Relaxed structures from a DFT study of the I2 stacking fault on (0001) in a random wurtzite Ga0.833Al0.167N alloy

They can include metastable forms and reference structures, such as a clean host or a free molecule. Learned potentials proposed many of the starting structures, and made any amorphous part.

The alloy (Al12Ga60N72), relaxed in r2SCAN:
144
Lattice="9.5101 -5.4907 0 0 10.9813 0 -1.585 -0.9151 15.4765" pbc="T T T"
Al 4.733 -2.754 0.323
Ga 7.912 -2.751 0.326
Ga 0.01 -0.011 0.339
Ga 3.176 -0.016 0.33
Ga 6.335 -0.011 0.327
Ga 1.59 2.749 0.333
Ga 7.944 2.749 0.345
Ga 4.763 2.751 0.344
Ga 0.001 5.506 0.315
Ga 3.164 5.516 0.318
Ga 6.333 5.497 0.344
Al 1.589 8.23 0.325
N 4.744 -2.757 2.221
N 1.537 8.254 2.231
N 7.925 -2.759 2.275
N 0.006 -0.047 2.295
N 3.18 0.007 2.28
N 6.341 0.003 2.277
N 1.597 2.748 2.283
N 4.801 2.775 2.296
N 7.927 2.794 2.312
N 6.336 5.444 2.301
N -0.004 5.497 2.266
N 3.163 5.497 2.264
Ga 7.926 -4.596 2.915
Ga 3.156 -1.838 2.894
Ga 6.328 -1.838 2.902
Ga 1.583 0.911 2.918
Ga 4.761 0.932 2.927
Ga 7.925 0.93 2.913
Ga 0 3.662 2.913
Ga 3.186 3.67 2.93
Al 6.349 3.659 2.926
Ga 1.581 6.418 2.911
Ga 4.752 6.4 2.917
Al 0 9.144 2.907
N 3.167 -1.83 4.843
N 6.329 -1.833 4.848
N 6.3 3.636 4.826
N 0.006 9.141 4.804
N 7.915 -4.584 4.861
N 1.586 0.923 4.863
N 7.932 0.91 4.859
N 4.754 0.968 4.88
N 0.006 3.659 4.86
N 3.21 3.689 4.89
N 1.628 6.381 4.863
N 4.709 6.384 4.872
Ga 4.748 -2.754 5.492
Ga 7.922 -2.746 5.493
Ga 0 -0.01 5.486
Ga 3.176 0.003 5.49
Ga 6.335 0.003 5.493
Ga 1.602 2.757 5.504
Al 4.753 2.761 5.488
Ga 7.917 2.752 5.474
Ga 0.013 5.492 5.499
Al 3.168 5.483 5.5
Ga 6.322 5.478 5.486
Ga 1.585 8.226 5.493
N 4.756 -2.749 7.435
N 7.932 -2.738 7.438
N 0.002 -0.006 7.434
N 3.171 -0.011 7.437
N 6.342 -0.001 7.441
N 4.715 2.774 7.394
N 7.92 2.75 7.421
N 0.039 5.511 7.449
N 3.13 5.471 7.411
N 6.332 5.494 7.435
N 1.587 8.187 7.447
N 1.621 2.768 7.457
Al 3.173 3.676 8.044
Ga 7.924 -4.575 8.077
Ga 3.167 -1.841 8.081
Ga 6.339 -1.833 8.092
Ga 1.589 0.92 8.069
Ga 4.752 0.932 8.061
Ga 7.937 0.916 8.067
Ga 0.01 3.67 8.083
Ga 6.326 3.657 8.062
Al 1.595 6.393 8.054
Ga 4.731 6.397 8.07
Ga 0.005 9.139 8.074
N 3.17 3.671 9.948
N 1.58 6.399 9.95
N 7.927 -4.532 10.029
N 3.212 -1.858 10.032
N 1.591 0.909 10.014
N 4.763 0.915 10.01
N 7.926 0.914 10.01
N -0.042 3.646 10.037
N 6.34 3.67 10.01
N 4.746 6.447 10.024
N 0.004 9.149 10.02
N 6.341 -1.873 10.051
Al 4.765 -2.747 10.643
Al 7.919 -2.744 10.644
Ga 1.586 2.751 10.632
Ga 4.745 2.754 10.639
Ga 3.16 5.497 10.641
Ga 6.335 5.508 10.647
Ga 1.596 8.22 10.649
Ga -0.003 0.004 10.654
Ga 3.179 -0.012 10.651
Ga 6.347 -0.01 10.657
Ga 7.922 2.743 10.66
Ga 0.005 5.496 10.658
N 4.762 -2.744 12.538
N 7.932 -2.745 12.539
N 0.002 -0.015 12.601
N 3.181 -0.01 12.599
N 6.392 0.027 12.612
N 1.586 2.747 12.579
N 7.921 2.705 12.609
N 4.746 2.753 12.584
N 0.004 5.543 12.621
N 3.114 5.516 12.598
N 6.329 5.492 12.596
N 1.587 8.187 12.6
Ga 7.925 -4.57 13.222
Ga 3.174 -1.851 13.223
Ga 6.347 -1.83 13.205
Ga 1.592 0.914 13.227
Ga 4.771 0.917 13.229
Al 7.94 0.92 13.231
Ga -0.004 3.675 13.206
Ga 3.163 3.672 13.224
Ga 6.341 3.657 13.228
Al 1.572 6.41 13.238
Ga 4.734 6.412 13.224
Ga 0.002 9.129 13.234
N -1.542 6.434 15.138
N 7.924 -4.58 15.173
N 3.173 -1.883 15.18
N 6.343 -1.832 15.156
N 1.594 0.908 15.176
N 4.766 0.915 15.178
N 0 3.663 15.157
N 3.163 3.667 15.169
N 6.335 3.668 15.175
N 4.703 6.426 15.184
N 1.577 6.457 15.151
N 0.004 9.103 15.189

The alloy (Al12Ga60N72), relaxed in r2SCAN:
144
Lattice="9.5101 -5.4907 0 0 10.9813 0 0 1.8302 15.4759" pbc="T T T"
Ga 7.913 -2.74 0.34
Al 3.175 0.002 0.343
Al 6.326 -0.006 0.33
Ga 9.497 0.001 0.316
Ga 1.593 2.735 0.339
Ga 4.762 2.731 0.333
Ga 7.93 2.733 0.323
Ga 3.173 5.497 0.324
Ga 6.347 5.497 0.342
Ga 1.589 8.238 0.312
Ga 4.743 8.25 0.318
Ga 0.012 10.991 0.352
N 3.123 0.021 2.245
N 6.332 -0.011 2.227
N 7.918 -2.794 2.298
N 9.509 -0.012 2.267
N 1.589 2.698 2.294
N 7.93 2.747 2.273
N 4.765 2.752 2.282
N 3.18 5.493 2.276
N 6.386 5.52 2.294
N 1.581 8.235 2.263
N 4.745 8.236 2.265
N -0.001 11.032 2.318
Ga 6.335 -1.838 2.916
Ga 9.508 -1.85 2.91
Al 1.584 0.91 2.912
Ga 4.744 0.908 2.9
Ga 7.916 0.908 2.903
Ga 3.168 3.657 2.915
Ga 6.349 3.676 2.924
Ga 1.584 6.404 2.913
Ga 4.769 6.411 2.931
Al 7.932 6.404 2.929
Ga 0.003 9.165 2.911
Ga 3.165 9.161 2.911
N 1.59 0.907 4.808
N 4.753 0.917 4.847
N 7.916 0.914 4.848
N 7.885 6.383 4.828
N 6.293 -1.852 4.871
N 9.499 -1.837 4.857
N 3.171 3.67 4.861
N 6.341 3.714 4.878
N 1.591 6.404 4.859
N 4.795 6.433 4.89
N 0.009 9.146 4.858
N 3.213 9.126 4.864
Ga 7.907 -2.757 5.486
Ga 3.17 -0.01 5.493
Ga 6.334 -0.009 5.492
Ga 9.508 0 5.493
Ga 1.585 2.737 5.486
Ga 7.921 2.749 5.493
Ga 4.762 2.751 5.49
Ga 3.187 5.502 5.504
Al 6.338 5.507 5.488
Ga 9.502 5.498 5.474
Ga 1.598 8.237 5.5
Al 4.753 8.228 5.5
N 7.917 -2.742 7.436
N 3.172 -0.049 7.447
N 6.341 -0.004 7.435
N 1.587 2.74 7.433
N 4.755 2.735 7.436
N 7.927 2.744 7.441
N 0.007 5.498 7.437
N 6.3 5.52 7.393
N 9.505 5.496 7.422
N 4.715 8.215 7.412
N 3.206 5.514 7.457
N 1.624 8.256 7.45
Al 4.758 6.42 8.044
Ga 6.317 -1.838 8.07
Ga 9.509 -1.828 8.077
Ga 1.59 0.904 8.074
Ga 4.752 0.904 8.08
Ga 7.924 0.912 8.092
Ga 3.174 3.667 8.068
Ga 6.337 3.678 8.061
Ga 1.595 6.414 8.084
Ga 7.912 6.402 8.062
Al 3.18 9.138 8.054
Ga 0.012 9.152 8.067
N 4.756 6.413 9.949
N 6.333 -1.787 10.025
N 1.591 0.915 10.021
N 4.796 0.889 10.031
N 0.001 3.707 10.028
N 3.176 3.656 10.012
N 6.347 3.661 10.009
N 1.542 6.388 10.038
N 7.926 6.414 10.01
N 3.166 9.146 9.951
N 0 9.15 10.01
N 7.924 0.871 10.051
Ga 7.923 -2.729 10.643
Al 6.347 0.001 10.646
Al 9.501 0.003 10.648
Ga 4.762 2.735 10.648
Ga 3.171 5.495 10.637
Ga 6.333 5.497 10.642
Ga 4.748 8.239 10.635
Ga 3.182 -0.013 10.651
Ga 7.93 2.733 10.655
Ga 1.581 2.752 10.652
Ga 1.589 8.238 10.653
Ga 0 10.98 10.661
N 6.337 0.006 12.543
N 9.508 0.006 12.545
N 7.919 -2.748 12.589
N 3.174 -0.047 12.606
N 1.584 2.737 12.596
N 4.762 2.742 12.592
N 7.972 2.768 12.607
N 3.171 5.491 12.587
N 6.337 5.493 12.591
N 1.588 8.282 12.614
N 4.706 8.254 12.59
N 0.005 10.94 12.612
Ga 6.324 -1.826 13.21
Ga 9.507 -1.821 13.221
Ga 1.592 0.904 13.237
Ga 4.754 0.909 13.236
Ga 7.921 0.918 13.219
Ga 3.173 3.657 13.235
Ga 6.354 3.655 13.232
Ga 1.58 6.418 13.212
Ga 4.753 6.415 13.227
Ga 7.934 6.402 13.229
Al 3.161 9.147 13.214
Al 0.014 9.15 13.215
N 0.006 9.151 15.113
N 3.172 9.152 15.111
N 6.33 -1.824 15.159
N 9.503 -1.819 15.169
N 1.627 0.944 15.194
N 7.874 0.933 15.18
N 4.748 0.965 15.202
N 3.174 3.616 15.189
N 6.345 3.611 15.187
N 1.582 6.398 15.167
N 4.763 6.399 15.176
N 7.936 6.406 15.179

The alloy (Al12Ga60N72), relaxed in r2SCAN:
144
Lattice="9.5101 -5.4907 0 0 10.9813 0 1.585 -0.9151 15.4762" pbc="T T T"
Ga 9.504 -5.484 0.343
Al 7.91 -2.749 0.33
Ga 3.18 -0.014 0.339
Ga 6.345 -0.019 0.327
Ga 9.503 -0.003 0.317
Ga 1.576 2.743 0.329
Ga 4.763 2.747 0.337
Ga 7.94 2.745 0.334
Ga 3.173 5.506 0.319
Ga 6.339 5.512 0.329
Ga 1.595 8.234 0.335
Al 4.751 8.232 0.332
N 7.916 -2.754 2.227
N 4.703 8.255 2.237
N 3.174 -0.048 2.294
N 6.348 0.005 2.278
N 9.509 0.007 2.268
N 1.585 2.734 2.277
N 4.767 2.747 2.286
N 7.973 2.772 2.288
N 9.506 5.444 2.301
N 3.165 5.497 2.269
N 6.334 5.495 2.273
N 1.582 8.283 2.304
Ga 6.325 -1.839 2.895
Ga 9.5 -1.833 2.901
Ga 1.586 0.896 2.914
Ga 4.752 0.909 2.918
Ga 7.929 0.931 2.924
Ga 3.171 3.662 2.915
Ga 6.358 3.667 2.931
Al 9.518 3.658 2.923
Ga 1.583 6.421 2.911
Ga 4.751 6.417 2.914
Ga 7.924 6.402 2.92
Al 3.166 9.143 2.906
N 6.337 -1.83 4.844
N 9.501 -1.831 4.847
N 9.471 3.636 4.824
N 3.174 9.141 4.804
N 1.575 0.908 4.86
N 4.756 0.922 4.864
N 7.925 0.968 4.878
N 3.177 3.659 4.861
N 6.382 3.687 4.89
N 1.592 6.401 4.858
N 4.799 6.381 4.866
N 7.881 6.384 4.874
Ga 7.919 -2.753 5.492
Ga 3.17 -0.01 5.486
Ga 6.347 0.003 5.49
Ga 9.505 0.004 5.493
Ga 1.583 2.745 5.492
Ga 4.774 2.756 5.504
Al 7.924 2.76 5.489
Ga 3.183 5.492 5.5
Al 6.339 5.483 5.5
Ga 9.493 5.477 5.485
Ga 1.577 8.242 5.475
Ga 4.754 8.226 5.493
N 7.926 -2.749 7.434
N 3.172 -0.006 7.434
N 6.34 -0.01 7.436
N 9.512 -0.001 7.441
N 1.592 2.753 7.437
N 7.885 2.774 7.394
N 3.209 5.512 7.45
N 6.301 5.47 7.411
N 9.502 5.493 7.435
N 1.58 8.241 7.422
N 4.756 8.187 7.447
N 4.792 2.768 7.457
Al 6.343 3.676 8.044
Ga 6.337 -1.841 8.081
Ga 9.509 -1.833 8.092
Ga 1.583 0.917 8.076
Ga 4.759 0.92 8.069
Ga 7.922 0.932 8.062
Ga 3.18 3.67 8.083
Ga 9.496 3.658 8.062
Ga 1.597 6.406 8.068
Al 4.766 6.393 8.054
Ga 7.902 6.397 8.069
Ga 3.175 9.14 8.074
N 6.34 3.671 9.948
N 7.918 -4.533 10.023
N 6.382 -1.858 10.032
N 3.174 -1.83 10.021
N 4.76 0.909 10.014
N 7.932 0.914 10.011
N 1.585 0.96 10.028
N 3.128 3.645 10.037
N 9.51 3.671 10.01
N 1.585 6.403 10.011
N 4.752 6.399 9.951
N 9.51 -1.874 10.05
Ga 9.505 -5.472 10.647
Al 7.935 -2.746 10.643
Al 1.578 2.747 10.645
Ga 4.756 2.752 10.633
Ga 7.916 2.753 10.638
Ga 6.334 5.498 10.64
Ga 4.765 8.221 10.649
Ga 3.164 0.008 10.654
Ga 6.347 -0.012 10.651
Ga 9.516 -0.014 10.658
Ga 3.177 5.495 10.656
Ga 1.581 8.234 10.658
N 7.93 -2.742 12.538
N 1.591 2.748 12.54
N 3.164 -0.007 12.601
N 6.347 -0.01 12.598
N 9.559 0.019 12.613
N 4.756 2.748 12.58
N 7.917 2.749 12.583
N 3.178 5.542 12.62
N 6.293 5.516 12.598
N 9.497 5.492 12.596
N 1.581 8.192 12.607
N 4.754 8.189 12.601
Ga 7.908 -4.562 13.233
Ga 6.341 -1.85 13.225
Ga 9.516 -1.835 13.215
Ga 1.577 0.925 13.231
Ga 4.758 0.914 13.227
Ga 7.939 0.913 13.226
Ga 3.167 3.676 13.208
Ga 6.335 3.671 13.222
Ga 9.512 3.655 13.224
Al 1.6 6.406 13.221
Al 4.748 6.408 13.231
Ga 3.169 9.135 13.226
N 1.596 6.404 15.122
N 4.797 6.433 15.137
N 11.047 -4.552 15.189
N 7.916 -4.523 15.2
N 6.344 -1.88 15.182
N 9.512 -1.884 15.174
N 3.166 -1.824 15.174
N 4.757 0.909 15.178
N 7.935 0.906 15.176
N 3.174 3.662 15.159
N 6.345 3.664 15.168
N 9.506 3.665 15.17

The alloy (Al12Ga60N72), relaxed in r2SCAN:
144
Lattice="9.5101 -5.4907 0 0 10.9813 0 0 -1.8302 15.4758" pbc="T T T"
Ga 7.916 -4.566 0.324
Al 3.175 -1.84 0.316
Al 6.33 -1.823 0.318
Ga 9.501 -1.824 0.321
Ga 1.585 0.904 0.323
Ga 4.754 0.896 0.327
Ga 7.929 0.913 0.323
Ga 3.172 3.661 0.329
Ga 6.345 3.658 0.342
Ga 1.595 6.424 0.315
Ga 4.752 6.429 0.314
Ga 0.009 9.135 0.339
N 3.122 -1.857 2.223
N 6.336 -1.816 2.219
N 7.919 -4.58 2.275
N 1.573 0.908 2.271
N 4.749 0.914 2.278
N 7.933 0.961 2.28
N 6.387 3.634 2.293
N 9.508 3.603 2.306
N 0.001 3.671 2.268
N 3.178 3.66 2.278
N 4.759 6.407 2.262
N 1.596 6.451 2.276
Ga 9.501 -5.514 2.906
Ga 4.744 -2.733 2.885
Ga 7.916 -2.738 2.897
Ga 3.161 -0.017 2.897
Ga 6.35 0.011 2.909
Ga 1.585 2.742 2.91
Ga 4.77 2.747 2.931
Al 7.932 2.74 2.918
Ga 0.009 5.508 2.902
Ga 3.173 5.496 2.914
Ga 6.334 5.479 2.919
Al 1.585 8.238 2.896
N 4.753 -2.734 4.836
N 7.916 -2.741 4.844
N 3.17 0.005 4.848
N 7.882 2.721 4.821
N 1.591 8.232 4.796
N 9.495 -5.499 4.855
N 6.343 0.055 4.868
N 1.591 2.742 4.858
N 4.796 2.772 4.893
N 0.012 5.488 4.852
N 3.216 5.463 4.868
N 6.29 5.467 4.876
Ga 6.332 -3.666 5.485
Ga 9.506 -3.661 5.49
Ga 1.583 -0.922 5.484
Ga 4.763 -0.905 5.487
Ga 7.923 -0.907 5.491
Ga 3.188 1.838 5.5
Al 6.338 1.845 5.493
Ga 9.503 1.839 5.47
Ga 1.6 4.575 5.499
Al 4.753 4.566 5.511
Ga 7.904 4.562 5.487
Ga 3.172 7.314 5.485
N 6.341 -3.664 7.43
N 1.587 -0.921 7.431
N 4.756 -0.924 7.433
N 7.927 -0.915 7.439
N 0.006 1.837 7.434
N 9.506 1.835 7.418
N 6.3 1.858 7.395
N 1.624 4.595 7.449
N 4.715 4.554 7.417
N 7.917 4.577 7.436
N 3.172 7.272 7.441
N 3.206 1.851 7.455
Al 4.757 2.759 8.045
Ga 9.509 -5.489 8.075
Ga 4.752 -2.756 8.075
Ga 7.924 -2.749 8.088
Ga 3.174 0.005 8.068
Ga 6.337 0.016 8.061
Ga 7.913 2.741 8.061
Ga 1.594 2.753 8.081
Ga 0.012 5.491 8.065
Al 3.18 5.478 8.052
Ga 6.317 5.483 8.068
Ga 1.591 8.224 8.069
N 4.755 2.755 9.948
N 3.167 5.484 9.949
N 4.797 -2.772 10.026
N 7.925 -2.789 10.047
N 0.001 0.045 10.027
N 3.176 -0.006 10.013
N 6.346 -0.001 10.01
N 1.542 2.729 10.035
N 7.926 2.754 10.008
N -0.001 5.489 10.009
N 6.333 5.534 10.023
N 1.59 8.234 10.016
Al 6.349 -3.66 10.641
Al 9.502 -3.657 10.645
Ga 1.581 -0.912 10.65
Ga 4.762 -0.929 10.649
Ga 3.171 1.837 10.633
Ga 6.331 1.838 10.638
Ga 4.748 4.581 10.638
Ga 7.921 4.592 10.643
Ga 3.182 7.307 10.645
Ga 7.93 -0.928 10.654
Ga 9.509 1.828 10.658
Ga 1.59 4.579 10.653
N 6.342 -3.655 12.535
N 0.002 1.836 12.542
N 1.585 -0.931 12.595
N 4.761 -0.927 12.597
N 7.97 -0.893 12.607
N 3.17 1.835 12.581
N 6.333 1.837 12.583
N 1.59 4.626 12.616
N 4.707 4.6 12.597
N 7.917 4.573 12.591
N 0 7.277 12.608
N 3.173 7.273 12.596
Ga 4.755 -2.765 13.233
Ga 7.924 -2.744 13.217
Ga 0 0.007 13.217
Ga 3.172 -0.001 13.224
Ga 6.35 0 13.225
Ga 7.93 2.738 13.229
Ga 1.581 2.762 13.212
Ga 4.752 2.757 13.227
Al 0.011 5.489 13.22
Al 3.16 5.493 13.226
Ga 6.327 5.502 13.219
Ga 1.589 8.214 13.234
N 9.509 -0.006 15.116
N 3.172 5.536 15.126
N 6.34 -5.438 15.173
N 4.751 -2.795 15.197
N 7.88 -2.765 15.174
N 0.002 0.001 15.162
N 3.172 -0.003 15.168
N 6.335 -0.003 15.169
N 7.933 2.747 15.176
N 1.583 2.753 15.164
N 4.761 2.756 15.174
N 1.624 8.207 15.188

The alloy (Al12Ga60N72), relaxed in r2SCAN:
144
Lattice="9.5101 -5.4907 0 0 10.9813 0 1.585 0.9151 15.4762" pbc="T T T"
Al 6.337 -1.829 0.315
Ga 9.499 -1.829 0.325
Ga 1.587 0.894 0.347
Ga 4.749 0.89 0.332
Ga 7.927 0.913 0.314
Ga 3.163 3.661 0.324
Ga 6.335 3.663 0.333
Ga 9.519 3.658 0.326
Ga 1.591 6.424 0.302
Ga 4.753 6.428 0.318
Ga 7.924 6.411 0.334
Al 3.187 9.147 0.317
N 6.349 -1.829 2.212
N 3.181 9.195 2.226
N 9.509 -1.834 2.274
N 1.581 0.859 2.313
N 4.707 0.889 2.287
N 7.925 0.929 2.268
N 3.16 3.655 2.271
N 6.333 3.663 2.281
N 9.513 3.706 2.282
N 1.59 6.42 2.254
N 4.763 6.411 2.269
N 7.971 6.383 2.289
Ga 7.916 -2.752 2.91
Al 3.161 -0.012 2.9
Ga 6.333 -0.001 2.894
Ga 9.514 0.006 2.902
Ga 1.579 2.722 2.909
Ga 4.747 2.735 2.91
Ga 7.933 2.763 2.919
Ga 3.172 5.492 2.905
Ga 6.353 5.499 2.928
Al 9.513 5.487 2.918
Ga 1.598 8.257 2.891
Ga 4.76 8.251 2.897
N 3.17 -0.013 4.799
N 6.34 0.004 4.844
N 9.507 0.003 4.849
N 9.463 5.465 4.821
N 1.597 8.232 4.843
N 7.873 -2.768 4.869
N 1.571 2.736 4.857
N 4.754 2.751 4.859
N 7.926 2.802 4.877
N 3.177 5.488 4.854
N 6.379 5.519 4.891
N 4.801 8.211 4.854
Ga 9.487 -3.674 5.484
Ga 4.756 -0.925 5.487
Ga 7.922 -0.923 5.488
Ga 3.167 1.818 5.484
Ga 6.347 1.836 5.49
Ga 9.509 1.839 5.49
Ga 1.585 4.574 5.493
Ga 4.772 4.586 5.502
Al 7.92 4.592 5.496
Ga 3.186 7.323 5.493
Al 6.337 7.314 5.506
Ga 1.573 10.072 5.471
N 9.502 -3.658 7.433
N 4.757 -0.964 7.442
N 7.928 -0.919 7.432
N 3.172 1.824 7.431
N 6.341 1.821 7.435
N 9.514 1.832 7.439
N 1.594 4.583 7.436
N 7.884 4.605 7.397
N 3.21 7.342 7.445
N 6.3 7.301 7.413
N 1.579 10.071 7.418
N 4.791 4.599 7.456
Al 6.342 5.506 8.045
Ga 7.902 -2.753 8.068
Ga 3.175 -0.013 8.069
Ga 6.338 -0.011 8.075
Ga 9.511 -0.002 8.088
Ga 1.584 2.747 8.074
Ga 4.759 2.751 8.067
Ga 7.923 2.762 8.061
Ga 3.18 5.501 8.081
Ga 9.497 5.488 8.062
Ga 1.598 8.237 8.066
Al 4.765 8.224 8.052
N 6.339 5.502 9.949
N 4.751 8.229 9.949
N 7.918 -2.703 10.022
N 3.175 -0.002 10.016
N 6.382 -0.027 10.026
N 9.51 -0.044 10.047
N 4.761 2.739 10.012
N 7.931 2.744 10.01
N 1.587 2.79 10.026
N 3.127 5.475 10.036
N 9.511 5.499 10.009
N 1.584 8.234 10.01
Ga 9.507 -3.643 10.643
Ga 4.767 -0.93 10.645
Al 7.934 -0.916 10.64
Ga 3.166 1.834 10.649
Ga 6.346 1.816 10.649
Al 1.577 4.577 10.644
Ga 4.755 4.581 10.632
Ga 7.915 4.583 10.637
Ga 6.333 7.328 10.639
Ga 9.514 1.817 10.655
Ga 3.175 7.325 10.655
Ga 1.584 10.065 10.658
N 7.929 -0.912 12.534
N 1.587 4.577 12.541
N 9.504 -3.662 12.591
N 4.76 -0.964 12.595
N 3.17 1.814 12.594
N 6.344 1.818 12.597
N 9.554 1.853 12.609
N 4.754 4.578 12.581
N 7.916 4.582 12.583
N 6.293 7.347 12.598
N 3.175 7.373 12.619
N 1.585 10.025 12.608
Ga 7.915 -2.737 13.221
Ga 3.178 -0.021 13.234
Ga 6.343 -0.021 13.23
Ga 9.511 -0.001 13.215
Ga 1.588 2.749 13.222
Ga 4.755 2.742 13.228
Ga 7.932 2.745 13.227
Ga 3.163 5.505 13.209
Ga 6.333 5.503 13.225
Ga 9.512 5.485 13.226
Al 1.594 8.237 13.219
Al 4.747 8.24 13.228
N 1.58 8.238 15.117
N 4.759 8.285 15.131
N 7.931 -2.701 15.177
N 6.346 -0.051 15.191
N 3.218 -0.03 15.185
N 9.468 -0.023 15.171
N 1.594 2.74 15.169
N 4.752 2.738 15.174
N 7.914 2.742 15.174
N 3.161 5.496 15.158
N 6.335 5.504 15.17
N 9.511 5.493 15.17

The alloy (Al12Ga60N72), relaxed in r2SCAN:
144
Lattice="9.5101 -5.4907 0 0 10.9813 0 -1.585 0.9151 15.4761" pbc="T T T"
Al 3.187 -1.838 0.306
Al 6.333 -1.829 0.317
Ga 1.581 0.9 0.333
Ga 4.755 0.899 0.325
Ga 7.931 0.911 0.31
Ga -0.014 3.662 0.321
Ga 3.165 3.663 0.33
Ga 6.338 3.667 0.34
Ga 1.596 6.42 0.308
Ga 4.755 6.424 0.327
Ga 7.916 6.406 0.344
Ga 0.015 9.148 0.327
N 3.178 -1.834 2.206
N 6.339 -1.834 2.217
N 1.533 0.89 2.288
N 4.75 0.925 2.276
N 7.932 0.926 2.261
N -0.01 3.657 2.268
N 3.162 3.663 2.279
N 6.34 3.707 2.292
N 1.597 6.41 2.261
N 4.801 6.384 2.283
N 7.918 6.353 2.311
N 0.008 9.193 2.285
Ga 7.913 -2.762 2.898
Ga 3.157 -0.006 2.895
Ga 6.343 -0.004 2.894
Ga 1.576 2.737 2.909
Ga 4.759 2.76 2.922
Ga 7.93 2.759 2.905
Ga 0.007 5.493 2.905
Ga 3.186 5.498 2.925
Al 6.342 5.489 2.92
Ga 1.597 8.246 2.904
Ga 4.754 8.233 2.898
Al -0.013 10.979 2.91
N 7.909 -2.751 4.848
N 3.168 0.001 4.845
N 6.337 -0.002 4.842
N 6.294 5.466 4.822
N -0.001 10.973 4.806
N 7.935 2.739 4.854
N 1.585 2.752 4.858
N 4.755 2.8 4.879
N 0.011 5.489 4.854
N 3.213 5.519 4.889
N 1.636 8.209 4.86
N 4.708 8.214 4.859
Ga 4.751 -0.923 5.485
Ga 7.927 -0.915 5.49
Ga -0.004 1.823 5.484
Ga 3.176 1.835 5.49
Ga 6.337 1.834 5.492
Ga 1.605 4.586 5.502
Al 4.751 4.59 5.496
Ga 7.912 4.581 5.474
Ga 0.018 7.322 5.496
Al 3.172 7.314 5.504
Ga 6.319 7.309 5.482
Ga 1.584 10.056 5.489
N 4.757 -0.919 7.43
N 7.933 -0.907 7.434
N 0 1.825 7.431
N 3.169 1.821 7.436
N 6.342 1.83 7.44
N 4.714 4.605 7.397
N 7.918 4.58 7.42
N 0.04 7.342 7.447
N 3.131 7.301 7.412
N 6.331 7.324 7.431
N 1.585 10.017 7.444
N 1.621 4.599 7.456
Al 3.172 5.506 8.045
Ga 7.923 -2.743 8.074
Ga 3.167 -0.011 8.076
Ga 6.34 -0.003 8.088
Ga 7.937 2.746 8.066
Ga 1.588 2.751 8.067
Ga 4.752 2.761 8.061
Ga 0.01 5.5 8.081
Ga 6.326 5.488 8.061
Al 1.595 8.224 8.052
Ga 4.732 8.229 8.068
Ga 0.004 10.97 8.07
N 3.169 5.502 9.948
N 1.582 8.229 9.949
N 4.748 -2.703 10.021
N 7.926 -2.7 10.026
N 0.005 -0.002 10.017
N 3.212 -0.027 10.027
N 6.34 -0.044 10.048
N 1.59 2.74 10.012
N 4.761 2.745 10.01
N 7.925 2.743 10.01
N -0.043 5.475 10.036
N 6.341 5.5 10.008
Ga 6.336 -3.643 10.643
Al 4.764 -0.916 10.641
Al 7.917 -0.913 10.645
Ga -0.004 1.835 10.65
Ga 3.176 1.817 10.649
Ga 1.586 4.582 10.632
Ga 4.745 4.584 10.637
Ga 3.164 7.327 10.639
Ga 1.597 10.051 10.645
Ga 6.345 1.817 10.655
Ga 7.923 4.574 10.657
Ga 0.006 7.325 10.654
N 4.758 -0.913 12.535
N 7.926 -0.913 12.542
N -0.001 1.816 12.595
N 3.175 1.82 12.598
N 6.385 1.853 12.609
N 7.925 4.533 12.608
N 1.584 4.579 12.58
N 4.746 4.583 12.582
N 3.124 7.346 12.597
N 6.332 7.319 12.59
N 0.006 7.372 12.618
N 1.59 10.017 12.597
Ga 4.744 -2.737 13.224
Ga 7.922 -2.742 13.222
Ga 3.174 -0.019 13.23
Ga 6.339 -0.001 13.215
Ga 1.585 2.745 13.227
Ga 4.765 2.748 13.225
Al 7.937 2.746 13.22
Ga -0.006 5.505 13.209
Ga 3.163 5.503 13.226
Ga 6.343 5.485 13.227
Al 1.578 8.237 13.228
Ga 0.007 10.961 13.231
N 7.927 2.745 15.118
N 1.593 8.278 15.131
N 7.922 -2.751 15.168
N 4.759 -2.7 15.179
N 0.049 -0.027 15.182
N 3.176 -0.047 15.192
N 6.295 -0.024 15.17
N 1.583 2.741 15.174
N 4.751 2.749 15.172
N -0.008 5.494 15.159
N 3.167 5.502 15.17
N 6.345 5.491 15.171
